Relaxed structures: Zn0.125Cd0.875Te/Zn0.5625Mg0.4375Se0.125Te0.875 on Zn0.25Cd0.75Te(001)

Each layer is strained to the substrate's lattice, and an alloy is one quasirandom cell.

Bulk Zn0.5625Mg0.4375Se0.125Te0.875, strained in its (001) plane (7 Mg, 2 Se, 14 Te and 9 Zn atoms), relaxed in r2SCAN+rVV10:
32
Lattice="9.0764 0 0 0 9.0764 0 0 0 11.7691" pbc="T T T"
Zn 4.563 4.47 0.737
Zn 4.475 0.042 0.782
Mg 9.072 4.539 0.767
Zn 0.083 9.045 0.836
Se 2.29 9.005 2.096
Te 6.798 0.017 2.159
Te 2.366 4.604 2.219
Te 6.728 4.524 2.272
Zn 2.301 6.952 3.53
Mg 2.277 2.099 3.557
Zn 6.787 2.216 3.643
Zn 6.779 6.867 3.619
Te 0.019 6.906 4.997
Te 4.52 6.908 5.029
Te 4.599 2.179 5.111
Te 9.006 2.19 5.087
Mg 4.566 4.567 6.577
Mg 9.049 4.565 6.578
Zn 4.568 9.05 6.565
Zn 9.045 9.063 6.57
Te 2.287 0.045 7.964
Te 2.278 4.508 8.122
Te 6.786 9.019 8.054
Te 6.798 4.605 8.234
Mg 2.283 6.864 9.562
Zn 6.778 6.886 9.626
Mg 2.412 2.235 9.717
Mg 6.648 2.212 9.73
Te 0.012 2.151 11.125
Te 4.597 6.827 11.133
Te 9.012 6.902 11.068
Se 4.518 2.238 11.242

A superlattice of the two layers (20 Cd, 9 Mg, 3 Se, 45 Te and 19 Zn atoms), relaxed in r2SCAN:
96
Lattice="9.0764 0 0 0 9.0764 0 0 0 37.3093" pbc="T T T"
Cd 9.055 4.552 0.728
Cd 4.576 0.011 0.849
Zn 9.035 0.012 0.78
Cd 4.56 4.539 0.765
Te 2.146 0.004 2.302
Te 6.925 0.088 2.425
Te 2.26 4.548 2.379
Te 6.818 4.447 2.467
Cd 2.251 2.252 4.016
Zn 6.837 2.256 4.001
Cd 2.243 6.838 4.014
Cd 6.825 6.819 4.02
Te 4.647 2.26 5.549
Te 8.974 2.275 5.592
Te 0 6.804 5.705
Te 4.531 6.81 5.664
Cd 4.551 0.032 7.3
Cd 9.06 0.035 7.315
Cd 4.552 4.502 7.309
Cd 9.063 4.505 7.33
Te 2.269 0.01 8.975
Te 6.803 0.003 8.996
Te 2.264 4.532 8.999
Te 6.812 4.538 9.021
Cd 2.236 2.259 10.678
Cd 6.836 2.257 10.68
Cd 2.234 6.822 10.69
Cd 6.832 6.823 10.687
Te 4.539 2.281 12.299
Te 4.545 6.793 12.333
Te 9.071 2.177 12.405
Te 9.056 6.91 12.437
Cd 4.564 0.017 13.967
Zn 9.05 0.026 13.977
Cd 4.582 4.517 14.007
Cd 9.039 4.526 13.996
Te 2.174 0.007 15.476
Te 6.897 0.108 15.578
Te 2.271 4.536 15.611
Te 6.812 4.421 15.752
Cd 2.267 2.227 17.223
Cd 2.28 6.854 17.201
Cd 6.805 6.865 17.207
Zn 6.821 2.201 17.253
Te 4.62 2.234 18.825
Te 9 2.163 18.807
Te 4.538 6.822 18.89
Te 0.011 6.893 18.859
Zn 4.568 4.516 20.287
Mg 9.067 4.523 20.293
Zn 0.08 9.063 20.349
Zn 4.475 9.071 20.324
Se 2.277 9.019 21.639
Te 6.81 0.007 21.712
Te 6.738 4.537 21.832
Te 2.355 4.589 21.766
Mg 2.283 2.098 23.115
Zn 2.286 6.95 23.09
Zn 6.79 2.218 23.212
Zn 6.797 6.868 23.197
Te 0.025 6.898 24.598
Te 4.517 6.915 24.593
Te 4.597 2.177 24.683
Te 9.014 2.187 24.663
Mg 4.563 4.571 26.14
Mg 9.055 4.551 26.175
Zn 4.567 9.051 26.158
Zn 9.047 9.066 26.168
Te 2.291 0.032 27.568
Te 2.289 4.498 27.714
Te 6.783 9.029 27.655
Te 6.79 4.597 27.815
Mg 2.293 6.848 29.167
Zn 6.776 6.88 29.214
Mg 2.425 2.221 29.311
Mg 6.659 2.218 29.346
Te 0.025 2.159 30.734
Te 4.601 6.822 30.743
Te 9.014 6.908 30.658
Se 4.521 2.24 30.854
Zn 4.558 4.473 32.146
Mg 9.066 4.557 32.136
Zn 4.474 0.038 32.169
Zn 0.079 9.044 32.215
Se 2.285 8.991 33.497
Te 6.797 0.012 33.566
Te 2.34 4.619 33.609
Te 6.745 4.525 33.664
Mg 2.256 2.108 34.918
Zn 2.283 6.946 34.974
Zn 6.791 6.855 35.037
Zn 6.807 2.224 35.05
Te 4.531 6.852 36.447
Te 4.575 2.24 36.453
Te 9.023 2.156 36.51
Te 0 6.937 36.466
